Relaxed structures: Pna21 ZnGeN2(010) on Pnma Ba3GeO(010)

2 cells of ZnGeN2(010) on 1 of Ba3GeO(010), with [10-1] along [001]; the film is strained by +3.0% and −1.9% in the plane and +0.0% along its normal. The learned potential PET-MAD placed the film on the substrate, for up to three pairs of terminations. DFT then relaxed up to 6 Å on each side of the interface, with the rest of the substrate held and the rest of the film rigid, and the same atoms of each slab alone.

The interface (30 Ba, 34 Ge, 48 N, 10 O and 24 Zn atoms), relaxed in r2SCAN+rVV10:
146
Lattice="7.5074 0 0 0 7.5859 0 0 0 60.48" pbc="T T F"
O 4.145 3.684 7.338
Ba 5.199 1.669 7.399
Ba 5.694 5.381 7.507
Ba 2.91 3.92 9.477
Ge 7.208 3.423 9.635
Ba 0.664 0.147 9.658
Ge 3.862 7.307 9.734
Ba 5.333 1.646 11.89
Ba 5.843 5.399 11.865
O 0.057 7.572 12.219
O 3.684 3.782 12.314
Ba 1.61 2.164 12.71
Ba 2.143 5.957 12.71
Ge 3.682 0.236 14.983
Ba 4.296 3.687 14.983
Ge 0.071 4.029 14.983
Ba 6.965 7.48 14.983
Ba 1.61 2.164 17.255
Ba 2.143 5.957 17.255
O 0 0 17.658
O 3.754 3.793 17.658
Ba 5.364 1.629 18.06
Ba 5.897 5.422 18.06
Ba 0.542 0.106 20.333
Ge 7.436 3.557 20.333
Ba 3.212 3.899 20.333
Ge 3.825 7.35 20.333
Ba 5.364 1.629 22.606
Ba 5.897 5.422 22.606
O 0 0 23.008
O 3.754 3.793 23.008
Ba 1.61 2.164 23.411
Ba 2.143 5.957 23.411
Ge 3.682 0.236 25.683
Ba 4.296 3.687 25.683
Ge 0.071 4.029 25.683
Ba 6.965 7.48 25.683
Ba 1.61 2.164 27.956
Ba 2.143 5.957 27.956
O 3.772 3.849 28.242
O 7.468 0.054 28.387
Ba 5.423 1.83 28.654
Ba 5.783 5.592 28.717
Ge 0.077 3.694 30.542
Ge 3.619 7.54 30.488
Ba 0.297 0.174 31.148
Ba 3.424 3.836 31.373
O 3.332 2.855 33.644
Ba 3.831 0.439 33.712
Ba 7.444 4.244 33.755
Ge 7.105 7.264 35.103
N 1.942 4.74 35.235
N 5.747 0.932 35.261
Ge 3.346 3.594 35.281
N 1.31 0.491 35.402
N 5.069 4.284 35.443
Zn 2.345 6.483 35.814
Zn 6.11 2.659 35.851
N 3.168 2.392 36.759
N 6.927 6.193 36.797
Ge 1.511 1.552 36.897
Ge 5.291 5.361 36.938
Zn 4.641 0.901 36.971
Zn 0.859 4.728 36.984
N 0.139 2.854 37.09
N 3.885 6.634 37.079
N 1.548 0.487 38.455
Zn 3.408 3.47 38.52
N 5.29 4.267 38.471
Zn 7.166 7.274 38.509
Ge 6.564 2.883 38.617
Ge 2.809 6.677 38.608
N 5.747 1.215 38.674
N 1.998 5.005 38.672
N 0.134 3.117 40.099
N 3.885 6.91 40.094
Ge 4.689 0.994 40.185
Zn 1.536 1.593 40.154
Ge 0.936 4.788 40.185
Zn 5.29 5.389 40.158
N 3.416 2.378 40.261
N 7.17 6.171 40.261
N 5.782 0.974 41.676
N 2.029 4.767 41.676
Zn 6.548 2.863 41.778
Ge 3.392 3.465 41.767
Zn 2.795 6.656 41.778
Ge 7.146 7.258 41.767
N 1.292 0.503 41.868
N 5.046 4.296 41.868
N 3.169 2.4 43.282
N 6.923 6.193 43.282
Zn 4.67 0.967 43.373
Ge 1.517 1.567 43.383
Zn 0.917 4.76 43.373
Ge 5.27 5.36 43.383
N 0.152 2.869 43.473
N 3.906 6.662 43.473
N 1.539 0.481 44.889
N 5.293 4.274 44.889
Ge 6.573 2.893 44.978
Zn 3.411 3.501 44.986
Ge 2.819 6.686 44.978
Zn 7.165 7.294 44.986
N 5.756 1.227 45.079
N 2.002 5.02 45.079
N 0.125 3.125 46.492
N 3.879 6.918 46.492
Ge 4.697 0.996 46.593
Zn 1.533 1.604 46.585
Ge 0.943 4.789 46.593
Zn 5.287 5.397 46.585
N 3.416 2.378 46.683
N 7.17 6.171 46.683
N 5.782 0.974 48.098
N 2.029 4.767 48.098
Zn 6.548 2.863 48.2
Ge 3.392 3.465 48.189
Zn 2.795 6.656 48.2
Ge 7.146 7.258 48.189
N 1.292 0.503 48.29
N 5.046 4.296 48.29
N 3.173 2.411 49.712
N 6.927 6.204 49.712
Zn 4.652 0.963 49.753
Ge 1.516 1.576 49.789
Zn 0.898 4.756 49.753
Ge 5.27 5.369 49.789
N 0.137 2.864 49.893
N 3.891 6.657 49.893
N 1.539 0.496 51.311
N 5.293 4.288 51.311
Ge 6.554 2.892 51.411
Ge 2.8 6.685 51.411
N 5.776 1.218 51.526
Zn 3.436 3.532 51.476
N 2.022 5.011 51.526
Zn 7.19 7.325 51.476
Ge 4.413 1.039 52.738
Ge 0.659 4.832 52.738
Zn 1.6 1.867 52.82
Zn 5.354 5.66 52.82
N 0.134 3.115 52.897
N 3.888 6.908 52.897
N 3.411 2.406 53.129
N 7.165 6.199 53.129

The strained slab of Pna21 ZnGeN2(010) alone (24 Ge, 48 N and 24 Zn atoms), relaxed in r2SCAN+rVV10:
96
Lattice="7.5074 0 0 0 7.5859 0 0 0 32" pbc="T T F"
N 5.732 0.984 7.059
N 1.978 4.777 7.059
N 1.293 0.486 7.292
Zn 6.288 2.799 7.346
N 5.047 4.279 7.292
Zn 2.535 6.592 7.346
Ge 3.33 3.743 7.427
Ge 7.083 7.536 7.427
Zn 4.614 0.946 8.697
N 3.162 2.384 8.662
Zn 0.86 4.739 8.697
N 6.916 6.177 8.662
Ge 1.503 1.583 8.769
Ge 5.257 5.376 8.769
N 0.13 2.866 8.879
N 3.884 6.659 8.879
N 1.528 0.491 10.296
N 5.282 4.284 10.296
Ge 6.548 2.887 10.387
Zn 3.401 3.514 10.418
Ge 2.795 6.68 10.387
Zn 7.154 7.307 10.418
N 5.729 1.22 10.469
N 1.975 5.013 10.469
N 0.108 3.117 11.897
N 3.861 6.91 11.897
Ge 4.678 0.988 11.986
Zn 1.514 1.601 11.984
Ge 0.925 4.781 11.986
Zn 5.268 5.394 11.984
N 3.399 2.373 12.078
N 7.153 6.166 12.078
N 5.765 0.969 13.493
N 2.012 4.762 13.493
Zn 6.531 2.858 13.595
Ge 3.375 3.46 13.585
Zn 2.778 6.651 13.595
Ge 7.129 7.253 13.585
N 1.275 0.498 13.685
N 5.029 4.291 13.685
N 3.152 2.395 15.099
N 6.905 6.188 15.099
Zn 4.654 0.962 15.19
Ge 1.5 1.562 15.2
Zn 0.9 4.755 15.19
Ge 5.253 5.355 15.2
N 0.135 2.864 15.29
N 3.889 6.657 15.29
N 1.522 0.476 16.706
N 5.276 4.269 16.706
Ge 6.556 2.888 16.795
Zn 3.394 3.495 16.803
Ge 2.802 6.681 16.795
Zn 7.148 7.289 16.803
N 5.739 1.222 16.896
N 1.985 5.015 16.896
N 0.108 3.12 18.31
N 3.862 6.913 18.31
Ge 4.68 0.991 18.411
Zn 1.516 1.599 18.402
Ge 0.926 4.784 18.411
Zn 5.27 5.392 18.402
N 3.399 2.373 18.5
N 7.153 6.166 18.5
N 5.765 0.969 19.915
N 2.012 4.762 19.915
Zn 6.531 2.858 20.017
Ge 3.375 3.46 20.007
Zn 2.778 6.651 20.017
Ge 7.129 7.253 20.007
N 1.275 0.498 20.107
N 5.029 4.291 20.107
N 3.156 2.406 21.529
N 6.91 6.199 21.529
Zn 4.635 0.958 21.57
Ge 1.499 1.571 21.607
Zn 0.881 4.751 21.57
Ge 5.253 5.364 21.607
N 0.12 2.859 21.71
N 3.874 6.652 21.71
N 1.522 0.491 23.128
N 5.276 4.284 23.128
Ge 6.537 2.887 23.229
Ge 2.783 6.68 23.229
N 5.759 1.213 23.344
Zn 3.419 3.527 23.294
N 2.005 5.006 23.344
Zn 7.173 7.32 23.294
Ge 4.396 1.034 24.555
Zn 1.583 1.862 24.637
Ge 0.642 4.827 24.555
Zn 5.337 5.655 24.637
N 0.117 3.11 24.715
N 3.871 6.903 24.715
N 3.394 2.401 24.946
N 7.148 6.194 24.946

The interface (30 Ba, 34 Ge, 48 N, 10 O and 24 Zn atoms), relaxed in r2SCAN+rVV10:
146
Lattice="7.5074 0 0 0 7.5859 0 0 0 60.48" pbc="T T F"
O 4.145 3.684 7.428
Ba 5.199 1.669 7.49
Ba 5.694 5.381 7.598
Ba 2.91 3.92 9.568
Ba 0.664 0.147 9.748
Ge 7.208 3.423 9.726
Ge 3.862 7.307 9.825
Ba 5.333 1.646 11.98
Ba 5.843 5.399 11.956
O 0.057 7.572 12.31
O 3.684 3.782 12.405
Ba 1.61 2.164 12.801
Ba 2.143 5.957 12.801
Ge 3.682 0.236 15.073
Ba 4.296 3.687 15.073
Ge 0.071 4.029 15.073
Ba 6.965 7.48 15.073
Ba 1.61 2.164 17.346
Ba 2.143 5.957 17.346
O 0 0 17.749
O 3.754 3.793 17.749
Ba 5.364 1.629 18.151
Ba 5.897 5.422 18.151
Ba 0.542 0.106 20.424
Ge 7.436 3.557 20.424
Ba 3.212 3.899 20.424
Ge 3.825 7.35 20.424
Ba 5.364 1.629 22.696
Ba 5.897 5.422 22.696
O 0 0 23.099
O 3.754 3.793 23.099
Ba 1.61 2.164 23.502
Ba 2.143 5.957 23.502
Ge 3.682 0.236 25.774
Ba 4.296 3.687 25.774
Ge 0.071 4.029 25.774
Ba 6.965 7.48 25.774
Ba 1.61 2.164 28.047
Ba 2.143 5.957 28.047
O 3.78 3.887 28.298
O 7.469 0.089 28.446
Ba 5.414 1.894 28.838
Ba 5.762 5.662 28.78
Ge 0.113 3.782 30.553
Ge 3.632 7.52 30.614
Ba 0.406 0.137 31.298
Ba 3.253 4.151 31.664
Ba 6.825 3.963 33.631
Ba 4.322 0.587 33.694
O 4.393 3.091 33.669
N 6.542 1.134 35.021
N 2.64 4.883 35.046
Ge 7.429 7.023 34.969
N 2.417 1.792 35.329
Ge 3.505 3.307 35.254
N 6.027 5.682 35.405
Zn 0.521 2.175 35.624
Zn 4.091 5.974 35.63
N 4.716 3.235 36.705
N 0.942 7.069 36.676
Zn 5.528 1.334 36.77
Zn 1.654 5.17 36.77
Ge 2.353 0.698 36.851
N 0.223 3.687 36.937
Ge 6.075 4.543 36.871
N 4.016 7.481 36.949
N 2.113 1.803 38.355
Zn 3.601 3.242 38.411
N 5.87 5.591 38.4
Zn 7.363 7.041 38.379
N 6.588 1.35 38.534
Ge 0.456 2.633 38.485
N 2.83 5.145 38.523
Ge 4.216 6.423 38.497
Ge 5.502 1.329 40.036
N 0.478 3.738 39.96
Ge 1.752 5.125 40.032
N 4.221 7.537 39.964
Zn 2.333 0.711 40.061
N 4.684 2.991 40.136
Zn 6.097 4.494 40.078
N 0.93 6.784 40.136
N 6.561 1.093 41.55
Zn 0.462 2.614 41.642
N 2.807 4.886 41.55
Zn 4.215 6.407 41.642
N 2.344 1.84 41.741
Ge 3.625 3.222 41.651
N 6.098 5.633 41.741
Ge 7.378 7.015 41.651
Ge 2.32 0.753 43.247
N 4.711 3.244 43.156
Ge 6.074 4.546 43.247
N 0.957 7.037 43.156
Zn 5.477 1.355 43.258
N 0.22 3.715 43.348
Zn 1.723 5.148 43.258
N 3.974 7.508 43.348
N 2.097 1.818 44.762
N 5.851 5.611 44.762
Ge 0.445 2.651 44.863
Zn 3.599 3.251 44.853
Ge 4.199 6.444 44.863
Zn 7.352 7.044 44.853
N 6.587 1.349 44.953
N 2.834 5.142 44.953
N 0.467 3.737 46.369
N 4.221 7.53 46.369
Zn 2.34 0.717 46.466
Ge 5.501 1.325 46.458
Zn 6.093 4.51 46.466
Ge 1.748 5.118 46.458
N 4.684 2.991 46.559
N 0.93 6.784 46.559
N 6.561 1.093 47.972
N 2.807 4.886 47.972
Zn 0.462 2.614 48.065
Ge 3.625 3.222 48.073
Zn 4.215 6.407 48.065
Ge 7.378 7.015 48.073
N 2.344 1.84 48.163
N 6.098 5.633 48.163
Zn 5.466 1.351 49.64
N 4.702 3.244 49.583
Zn 1.713 5.144 49.64
N 0.948 7.037 49.583
Ge 2.315 0.748 49.658
Ge 6.068 4.541 49.658
N 0.218 3.706 49.758
N 3.972 7.499 49.758
N 2.095 1.814 51.189
N 5.849 5.606 51.189
Ge 0.461 2.655 51.295
Zn 3.563 3.265 51.334
Ge 4.215 6.448 51.295
Zn 7.317 7.058 51.334
N 6.61 1.344 51.39
N 2.857 5.137 51.39
Ge 5.228 1.461 52.59
Ge 1.474 5.254 52.59
N 4.199 0.004 52.742
Zn 2.298 0.503 52.731
N 0.445 3.797 52.742
Zn 6.052 4.296 52.731
N 4.647 3.054 53.036
N 0.893 6.847 53.036

The strained slab of Pna21 ZnGeN2(010) alone (24 Ge, 48 N and 24 Zn atoms), relaxed in r2SCAN+rVV10:
96
Lattice="7.5074 0 0 0 7.5859 0 0 0 32" pbc="T T F"
N 6.509 1.158 7.019
N 2.755 4.951 7.019
N 2.316 1.903 7.316
Zn 0.41 2.408 7.319
N 6.069 5.696 7.316
Zn 4.164 6.2 7.319
Ge 3.352 3.357 7.45
Ge 7.106 7.15 7.45
Zn 5.436 1.366 8.72
N 4.73 3.24 8.673
Zn 1.683 5.159 8.72
N 0.977 7.033 8.673
Ge 2.333 0.758 8.761
Ge 6.087 4.551 8.761
N 0.221 3.715 8.871
N 3.975 7.508 8.871
N 2.097 1.808 10.303
N 5.851 5.601 10.303
Ge 0.441 2.643 10.396
Zn 3.588 3.245 10.405
Ge 4.194 6.435 10.396
Zn 7.342 7.038 10.405
N 6.581 1.347 10.47
N 2.827 5.14 10.47
N 0.466 3.737 11.895
N 4.22 7.53 11.895
Zn 2.336 0.715 11.997
Ge 5.501 1.323 11.976
Zn 6.09 4.508 11.997
Ge 1.747 5.116 11.976
N 4.685 2.99 12.081
N 0.931 6.783 12.081
N 6.561 1.092 13.495
N 2.808 4.885 13.495
Zn 0.462 2.612 13.587
Ge 3.625 3.22 13.595
Zn 4.216 6.405 13.587
Ge 7.379 7.013 13.595
N 2.345 1.838 13.685
N 6.098 5.631 13.685
N 4.711 3.242 15.1
N 0.957 7.035 15.1
Ge 2.321 0.752 15.191
Zn 5.477 1.353 15.202
Ge 6.075 4.545 15.191
Zn 1.723 5.146 15.202
N 0.221 3.713 15.292
N 3.975 7.506 15.292
N 2.098 1.817 16.706
N 5.851 5.61 16.706
Ge 0.445 2.649 16.807
Zn 3.599 3.25 16.797
Ge 4.199 6.442 16.807
Zn 7.353 7.043 16.797
N 6.588 1.348 16.897
N 2.834 5.141 16.897
N 0.468 3.736 18.313
N 4.221 7.529 18.313
Zn 2.34 0.716 18.41
Ge 5.502 1.324 18.402
Zn 6.094 4.509 18.41
Ge 1.748 5.117 18.402
N 4.685 2.99 18.503
N 0.931 6.783 18.503
N 6.561 1.092 19.916
N 2.808 4.885 19.916
Zn 0.462 2.612 20.009
Ge 3.625 3.22 20.017
Zn 4.216 6.405 20.009
Ge 7.379 7.013 20.017
N 2.345 1.838 20.107
N 6.098 5.631 20.107
N 4.702 3.243 21.527
N 0.949 7.036 21.527
Ge 2.315 0.746 21.603
Zn 5.467 1.35 21.584
Ge 6.069 4.539 21.603
Zn 1.713 5.143 21.584
N 0.219 3.704 21.702
N 3.972 7.497 21.702
N 2.096 1.812 23.133
N 5.849 5.605 23.133
Ge 0.461 2.653 23.239
Ge 4.215 6.446 23.239
N 6.611 1.342 23.334
Zn 3.564 3.264 23.278
N 2.857 5.135 23.334
Zn 7.318 7.056 23.278
Ge 5.228 1.46 24.534
Ge 1.475 5.253 24.534
N 4.199 0.003 24.686
Zn 2.299 0.501 24.675
N 0.446 3.796 24.686
Zn 6.053 4.294 24.675
N 4.648 3.052 24.98
N 0.894 6.845 24.98
